Relaxed structures: Fm-3m K2Se(111) on R-3m Ba3P2O8(0001)

1 cell of K2Se(111) on 1 of Ba3P2O8(0001), with [1-10] along [1-210]; the film is strained by +3.2% and +3.2% in the plane and −2.5% along its normal. The learned potential PET-MAD placed the film on the substrate, for up to three pairs of terminations. DFT then relaxed up to 6 Å on each side of the interface, with the rest of the substrate held and the rest of the film rigid, and the same atoms of each slab alone.

The interface (9 Ba, 10 K, 24 O, 6 P and 5 Se atoms), relaxed in r2SCAN+rVV10:
54
Lattice="5.575 0 0 -2.7875 4.8281 0 0 0 53.76" pbc="T T F"
Ba -2.787 4.827 6.748
O 2.78 0.162 7.175
O 1.535 2.341 7.182
O 4.044 2.331 7.183
P 2.786 1.609 7.718
Ba 0.001 3.222 9.219
O 2.785 1.602 9.261
O -2.787 4.827 9.273
P 0 0 10.813
O 0 1.455 11.335
O -1.528 4.101 11.335
O 1.528 4.101 11.335
Ba 2.787 1.609 11.875
Ba 0 3.219 13.601
O 1.26 0.727 14.141
O 4.315 0.727 14.141
O 2.788 3.373 14.141
P 0 0 14.671
O 0 0 16.205
Ba 2.787 1.609 16.221
O 0 3.219 16.238
P 0 3.219 17.772
O -1.26 2.491 18.302
O 1.26 2.491 18.302
O 0 4.673 18.302
Ba 0 0 18.842
Ba 2.787 1.609 20.568
O 0 1.758 21.097
O -1.264 3.949 21.099
O 1.265 3.949 21.098
P 0 3.218 21.617
Ba -0.001 0.002 23.223
O 0.002 3.216 23.152
O 2.79 1.607 23.252
P 2.789 1.609 24.792
O 1.53 0.883 25.332
O 4.047 0.883 25.334
O 2.788 3.062 25.33
Ba 0.001 3.219 25.731
K -2.785 4.827 27.531
Se 0.005 3.216 28.916
K 2.793 1.607 29.845
K 0.008 3.216 32.154
Se 2.796 1.606 33.136
K -2.779 4.825 34.172
K 2.796 1.607 36.399
Se -2.78 4.825 37.436
K 0.009 3.216 38.472
K -2.779 4.825 40.699
Se 0.008 3.216 41.736
K 2.796 1.606 42.772
K 0.018 3.225 44.99
Se 2.795 1.605 46.054
K -2.78 4.827 47.045

The strained slab of Fm-3m K2Se(111) alone (10 K and 5 Se atoms), relaxed in r2SCAN+rVV10:
15
Lattice="5.575 0 0 -2.7875 4.8281 0 0 0 33.6" pbc="T T F"
K -2.774 4.824 7.199
Se 0.007 3.215 8.2
K 2.797 1.612 9.252
K 0.014 3.212 11.48
Se 2.797 1.604 12.491
K -2.777 4.823 13.527
K 2.798 1.604 15.754
Se -2.778 4.823 16.791
K 0.011 3.213 17.827
K -2.777 4.823 20.054
Se 0.01 3.213 21.091
K 2.798 1.604 22.127
K 0.02 3.223 24.345
Se 2.797 1.603 25.41
K -2.778 4.825 26.401
